Relaxed surfaces of BPt10Ni6 (I4/mmm)

Miller indices refer to the conventional cell with roughly a = 7.8 Å, c = 7.6 Å. A slab's termination, or an adsorbate's site, needn't be the most stable one. Unless it was free, the lattice is the bulk crystal's, which may come from another functional.

A (111) slab (4 B, 24 Ni and 40 Pt atoms, net moment 36.8 μB), relaxed in r2SCAN with the first 34 atoms held:
68
Lattice="10.8774 0 0 5.2012 9.5534 0 0 0 22.1212" pbc="T T F"
B 0.024 0.014 5.982
Pt 6.752 4.012 6.755
Pt 5.342 1.472 6.937
Pt 3.848 3.988 6.937
Pt 14.639 8.698 6.942
Ni 8.129 1.608 7.023
Pt 10.848 1.711 7.005
Ni 12.135 4.013 7.021
Pt 13.415 6.261 6.978
Ni 5.299 6.371 7.023
Ni 10.758 6.392 7.025
Pt 6.689 8.71 7.005
Ni 9.328 8.739 7.021
Pt 11.913 8.788 6.978
Ni 2.696 1.602 7.089
Pt 9.393 3.985 7.072
Pt 7.991 6.344 7.072
B 5.439 3.232 8.095
Pt 10.877 4.753 9.147
Pt 9.376 7.281 9.147
Pt 12.271 7.291 9.132
Pt 2.838 0.015 9.174
Ni 0.119 0.071 9.212
Ni 5.557 0.071 9.212
Pt 1.37 2.485 9.174
Ni 9.577 2.459 9.212
Ni 2.719 4.847 9.212
Ni 8.158 4.847 9.212
Ni 6.739 7.236 9.212
Pt 8.277 0.126 9.25
Pt 4.045 2.403 9.292
Pt 6.941 2.414 9.277
Pt 5.439 4.942 9.277
Pt 4.068 7.209 9.25
B 10.873 6.46 10.311
Pt 1.588 0.944 11.386
Pt 4.287 0.852 11.445
Ni 6.999 0.931 11.434
Pt 9.646 0.949 11.377
Ni 5.569 3.309 11.436
Pt 8.295 3.268 11.389
Pt 2.798 3.358 11.445
Ni 4.164 5.702 11.434
Pt 6.836 5.723 11.389
Pt 5.446 8.018 11.377
Ni 10.993 3.318 11.49
Pt 9.497 5.643 11.519
Pt 12.409 5.679 11.458
Ni 8.17 8.068 11.49
Ni 13.651 8.111 11.469
Pt 10.921 8.183 11.458
B 0.182 0.108 12.713
Pt 5.722 1.788 13.527
Pt 4.306 4.171 13.527
Ni 3.021 1.795 13.583
Ni 8.388 1.785 13.615
Pt 7.005 4.162 13.646
Ni 12.453 4.187 13.588
Ni 5.579 6.513 13.615
Ni 10.993 6.531 13.594
Pt 13.777 6.546 13.568
Ni 9.632 8.935 13.588
Pt 12.337 8.969 13.568
Pt 11.217 1.915 13.745
Pt 9.791 4.133 13.677
Pt 8.311 6.623 13.677
Pt 7.046 8.936 13.745
Pt 14.96 8.889 14.004

A (111) slab (4 B, 24 Ni and 40 Pt atoms, net moment 37.1 μB), relaxed in r2SCAN with the first 34 atoms held:
68
Lattice="10.8774 0 0 5.2012 9.5534 0 0 0 22.1212" pbc="T T F"
Pt 14.973 8.896 5.669
Pt 11.222 1.924 5.914
Pt 9.784 4.13 5.941
Pt 8.306 6.619 5.941
Pt 7.056 8.937 5.914
Ni 3.022 1.796 6.009
Ni 8.391 1.782 5.987
Pt 7.009 4.165 5.955
Ni 12.439 4.201 5.998
Ni 5.577 6.518 5.987
Ni 10.986 6.527 5.99
Pt 13.773 6.55 6.039
Ni 9.637 8.916 5.998
Pt 12.338 8.965 6.039
Pt 5.739 1.793 6.06
Pt 4.319 4.183 6.06
B 0.204 0.121 6.965
Pt 4.306 0.887 8.137
Pt 2.838 3.357 8.137
Pt 9.484 5.635 8.095
Pt 12.379 5.645 8.11
Pt 10.877 8.173 8.11
Ni 6.977 0.914 8.175
Pt 9.613 0.959 8.24
Pt 8.277 3.247 8.213
Ni 5.557 3.302 8.175
Ni 10.996 3.302 8.175
Ni 4.138 5.69 8.175
Pt 6.809 5.717 8.213
Pt 5.439 7.984 8.24
Ni 8.158 8.079 8.175
Ni 13.597 8.079 8.175
Pt 1.631 0.969 8.255
B 10.877 6.463 9.292
Pt 6.878 2.4 10.309
Pt 5.397 4.893 10.309
Pt 2.803 0.019 10.415
Ni 0.122 0.072 10.436
Pt 8.341 0.131 10.41
Pt 4.067 2.417 10.356
Pt 1.357 2.453 10.415
Ni 9.543 2.456 10.387
Pt 10.859 4.726 10.42
Ni 8.097 4.811 10.413
Ni 6.72 7.207 10.387
Pt 4.104 7.263 10.41
Pt 9.343 7.277 10.42
Ni 5.548 0.059 10.452
Ni 2.705 4.845 10.452
Pt 12.284 7.299 10.453
B 5.479 3.255 11.666
Pt 9.392 3.986 12.527
Pt 7.992 6.343 12.527
Ni 10.75 6.387 12.544
Ni 2.69 1.598 12.572
Ni 8.121 1.617 12.585
Pt 10.855 1.724 12.614
Ni 12.093 4.052 12.561
Pt 13.411 6.3 12.645
Ni 5.304 6.359 12.585
Pt 6.705 8.709 12.614
Ni 9.342 8.684 12.561
Pt 11.946 8.766 12.645
Pt 5.328 1.429 12.685
Pt 3.803 3.996 12.685
Pt 14.671 8.717 12.73
Pt 6.77 4.023 12.962
B 0.077 0.046 13.658

A (111) slab with H2O added as an adsorbate (4 B, 2 H, 24 Ni, 1 O and 40 Pt atoms, net moment 38 μB), relaxed in r2SCAN with the first 34 atoms held:
71
Lattice="10.8774 0 0 5.2012 9.5534 0 0 0 22.1212" pbc="T T F"
Pt 14.973 8.896 5.669
Pt 11.222 1.924 5.914
Pt 9.784 4.13 5.941
Pt 8.306 6.619 5.941
Pt 7.056 8.937 5.914
Ni 3.022 1.796 6.009
Ni 8.391 1.782 5.987
Pt 7.009 4.165 5.955
Ni 12.439 4.201 5.998
Ni 5.577 6.518 5.987
Ni 10.986 6.527 5.99
Pt 13.773 6.55 6.039
Ni 9.637 8.916 5.998
Pt 12.338 8.965 6.039
Pt 5.739 1.793 6.06
Pt 4.319 4.183 6.06
B 0.204 0.121 6.965
Pt 4.306 0.887 8.137
Pt 2.838 3.357 8.137
Pt 9.484 5.635 8.095
Pt 12.379 5.645 8.11
Pt 10.877 8.173 8.11
Ni 6.977 0.914 8.175
Pt 9.613 0.959 8.24
Pt 8.277 3.247 8.213
Ni 5.557 3.302 8.175
Ni 10.996 3.302 8.175
Ni 4.138 5.69 8.175
Pt 6.809 5.717 8.213
Pt 5.439 7.984 8.24
Ni 8.158 8.079 8.175
Ni 13.597 8.079 8.175
Pt 1.631 0.969 8.255
B 10.877 6.463 9.292
Pt 6.88 2.399 10.309
Pt 5.4 4.895 10.309
Pt 2.802 0.012 10.407
Ni 0.119 0.07 10.434
Ni 5.543 0.064 10.445
Pt 8.337 0.129 10.406
Pt 4.066 2.419 10.356
Pt 1.348 2.455 10.405
Ni 9.547 2.45 10.38
Pt 10.852 4.737 10.441
Ni 2.703 4.841 10.444
Ni 8.096 4.81 10.396
Ni 6.72 7.208 10.379
Pt 4.095 7.256 10.402
Pt 9.36 7.276 10.446
Pt 12.277 7.291 10.471
B 5.497 3.266 11.662
Pt 9.351 3.953 12.51
Ni 12.121 4.017 12.537
Pt 7.948 6.32 12.503
Ni 2.679 1.591 12.568
Ni 8.11 1.61 12.595
Pt 10.852 1.724 12.614
Ni 5.29 6.346 12.597
Pt 13.441 6.269 12.628
Ni 10.74 6.394 12.643
Pt 6.701 8.702 12.607
Ni 9.324 8.711 12.555
Pt 11.947 8.811 12.62
Pt 5.312 1.447 12.691
Pt 3.814 3.971 12.696
Pt 14.661 8.701 12.728
Pt 6.749 4.008 13.009
B 0.067 0.037 13.643
O 10.652 6.29 14.702
H 10.171 5.478 14.922
H 11.566 6.151 14.99

A (111) slab with H2O added as an adsorbate (4 B, 2 H, 24 Ni, 1 O and 40 Pt atoms, net moment 37.5 μB), relaxed in r2SCAN with the first 34 atoms held:
71
Lattice="10.8774 0 0 5.2012 9.5534 0 0 0 22.1212" pbc="T T F"
B 0.024 0.014 5.982
Pt 6.752 4.012 6.755
Pt 5.342 1.472 6.937
Pt 3.848 3.988 6.937
Pt 14.639 8.698 6.942
Ni 8.129 1.608 7.023
Pt 10.848 1.711 7.005
Ni 12.135 4.013 7.021
Pt 13.415 6.261 6.978
Ni 5.299 6.371 7.023
Ni 10.758 6.392 7.025
Pt 6.689 8.71 7.005
Ni 9.328 8.739 7.021
Pt 11.913 8.788 6.978
Ni 2.696 1.602 7.089
Pt 9.393 3.985 7.072
Pt 7.991 6.344 7.072
B 5.439 3.232 8.095
Pt 10.877 4.753 9.147
Pt 9.376 7.281 9.147
Pt 12.271 7.291 9.132
Pt 2.838 0.015 9.174
Ni 0.119 0.071 9.212
Ni 5.557 0.071 9.212
Pt 1.37 2.485 9.174
Ni 9.577 2.459 9.212
Ni 2.719 4.847 9.212
Ni 8.158 4.847 9.212
Ni 6.739 7.236 9.212
Pt 8.277 0.126 9.25
Pt 4.045 2.403 9.292
Pt 6.941 2.414 9.277
Pt 5.439 4.942 9.277
Pt 4.068 7.209 9.25
B 10.873 6.46 10.313
Pt 4.275 0.825 11.431
Pt 1.58 0.94 11.389
Ni 6.995 0.923 11.429
Pt 9.643 0.945 11.377
Ni 5.56 3.302 11.426
Pt 8.306 3.268 11.383
Pt 2.766 3.36 11.431
Ni 4.159 5.697 11.426
Pt 6.84 5.732 11.384
Pt 5.437 8.019 11.378
Ni 10.983 3.301 11.45
Pt 9.509 5.646 11.543
Pt 12.399 5.69 11.482
Ni 8.152 8.069 11.456
Ni 13.649 8.115 11.469
Pt 10.922 8.167 11.483
B 0.166 0.1 12.722
Pt 5.691 1.77 13.517
Pt 4.275 4.148 13.518
Ni 12.452 4.128 13.543
Ni 3.005 1.789 13.582
Ni 8.378 1.782 13.621
Pt 6.975 4.141 13.626
Ni 5.568 6.506 13.621
Pt 13.82 6.555 13.561
Ni 9.587 8.963 13.563
Pt 12.363 8.998 13.56
Pt 9.756 4.082 13.663
Ni 10.96 6.527 13.675
Pt 8.24 6.617 13.652
Pt 11.2 1.884 13.776
Pt 7.013 8.943 13.774
Pt 14.965 8.89 14.048
O 11.12 6.56 15.72
H 12.067 6.594 15.921
H 10.808 5.691 16.013

A (111) slab with H2O added as an adsorbate (4 B, 2 H, 24 Ni, 1 O and 40 Pt atoms, net moment 37.7 μB), relaxed in r2SCAN with the first 34 atoms held:
71
Lattice="10.8774 0 0 5.2012 9.5534 0 0 0 22.1212" pbc="T T F"
Pt 14.973 8.896 5.669
Pt 11.222 1.924 5.914
Pt 9.784 4.13 5.941
Pt 8.306 6.619 5.941
Pt 7.056 8.937 5.914
Ni 3.022 1.796 6.009
Ni 8.391 1.782 5.987
Pt 7.009 4.165 5.955
Ni 12.439 4.201 5.998
Ni 5.577 6.518 5.987
Ni 10.986 6.527 5.99
Pt 13.773 6.55 6.039
Ni 9.637 8.916 5.998
Pt 12.338 8.965 6.039
Pt 5.739 1.793 6.06
Pt 4.319 4.183 6.06
B 0.204 0.121 6.965
Pt 4.306 0.887 8.137
Pt 2.838 3.357 8.137
Pt 9.484 5.635 8.095
Pt 12.379 5.645 8.11
Pt 10.877 8.173 8.11
Ni 6.977 0.914 8.175
Pt 9.613 0.959 8.24
Pt 8.277 3.247 8.213
Ni 5.557 3.302 8.175
Ni 10.996 3.302 8.175
Ni 4.138 5.69 8.175
Pt 6.809 5.717 8.213
Pt 5.439 7.984 8.24
Ni 8.158 8.079 8.175
Ni 13.597 8.079 8.175
Pt 1.631 0.969 8.255
B 10.877 6.463 9.292
Pt 6.886 2.404 10.318
Pt 5.404 4.898 10.318
Pt 2.786 0.033 10.435
Ni 0.116 0.069 10.435
Ni 5.551 0.068 10.446
Pt 8.349 0.136 10.417
Pt 1.361 2.431 10.435
Pt 4.071 2.419 10.354
Ni 9.557 2.458 10.381
Pt 10.882 4.722 10.414
Ni 2.714 4.843 10.446
Ni 8.114 4.821 10.42
Ni 6.728 7.218 10.381
Pt 4.111 7.268 10.417
Pt 9.351 7.3 10.414
Pt 12.289 7.302 10.449
B 5.474 3.252 11.678
Ni 2.702 1.605 12.529
Pt 9.431 3.985 12.521
Ni 12.113 4.041 12.542
Pt 8.009 6.377 12.521
Ni 10.765 6.396 12.533
Ni 9.342 8.706 12.542
Ni 8.143 1.624 12.591
Pt 10.855 1.688 12.648
Pt 13.434 6.341 12.648
Ni 5.32 6.375 12.591
Pt 6.673 8.726 12.648
Pt 11.992 8.766 12.648
Pt 5.364 1.424 12.683
Pt 3.815 4.031 12.683
Pt 14.72 8.746 12.777
Pt 6.804 4.043 12.926
B 0.108 0.064 13.857
O 0.348 0.207 15.418
H 11.29 1.162 15.603
H 6.419 9.36 15.603

A (111) slab with NH3 added as an adsorbate (4 B, 3 H, 1 N, 24 Ni and 40 Pt atoms, net moment 37.7 μB), relaxed in r2SCAN with the first 34 atoms held:
72
Lattice="10.8774 0 0 5.2012 9.5534 0 0 0 22.1212" pbc="T T F"
Pt 14.973 8.896 5.669
Pt 11.222 1.924 5.914
Pt 9.784 4.13 5.941
Pt 8.306 6.619 5.941
Pt 7.056 8.937 5.914
Ni 3.022 1.796 6.009
Ni 8.391 1.782 5.987
Pt 7.009 4.165 5.955
Ni 12.439 4.201 5.998
Ni 5.577 6.518 5.987
Ni 10.986 6.527 5.99
Pt 13.773 6.55 6.039
Ni 9.637 8.916 5.998
Pt 12.338 8.965 6.039
Pt 5.739 1.793 6.06
Pt 4.319 4.183 6.06
B 0.204 0.121 6.965
Pt 4.306 0.887 8.137
Pt 2.838 3.357 8.137
Pt 9.484 5.635 8.095
Pt 12.379 5.645 8.11
Pt 10.877 8.173 8.11
Ni 6.977 0.914 8.175
Pt 9.613 0.959 8.24
Pt 8.277 3.247 8.213
Ni 5.557 3.302 8.175
Ni 10.996 3.302 8.175
Ni 4.138 5.69 8.175
Pt 6.809 5.717 8.213
Pt 5.439 7.984 8.24
Ni 8.158 8.079 8.175
Ni 13.597 8.079 8.175
Pt 1.631 0.969 8.255
B 10.877 6.463 9.292
Pt 6.889 2.406 10.319
Pt 5.408 4.9 10.319
Pt 2.785 0.035 10.435
Ni 0.116 0.069 10.44
Ni 5.551 0.072 10.44
Pt 8.346 0.136 10.412
Pt 1.364 2.43 10.435
Pt 4.075 2.42 10.357
Ni 9.561 2.456 10.384
Pt 10.885 4.722 10.415
Ni 2.717 4.841 10.44
Ni 8.118 4.823 10.423
Ni 6.729 7.223 10.384
Pt 4.11 7.265 10.412
Pt 9.352 7.303 10.415
Pt 12.287 7.302 10.452
B 5.478 3.254 11.683
Ni 2.706 1.607 12.529
Pt 9.441 3.98 12.525
Ni 12.116 4.041 12.54
Pt 8.011 6.389 12.525
Ni 10.77 6.399 12.533
Ni 9.343 8.709 12.539
Ni 8.149 1.625 12.585
Ni 5.324 6.38 12.584
Pt 5.369 1.425 12.685
Pt 10.861 1.673 12.653
Pt 3.819 4.034 12.684
Pt 13.442 6.346 12.651
Pt 6.662 8.739 12.654
Pt 12.003 8.772 12.652
Pt 14.723 8.748 12.767
Pt 6.814 4.049 12.925
B 0.094 0.056 13.896
N 0.189 0.113 15.473
H 1.033 0.613 15.749
H 10.256 0.596 15.858
H 5.427 8.723 15.857
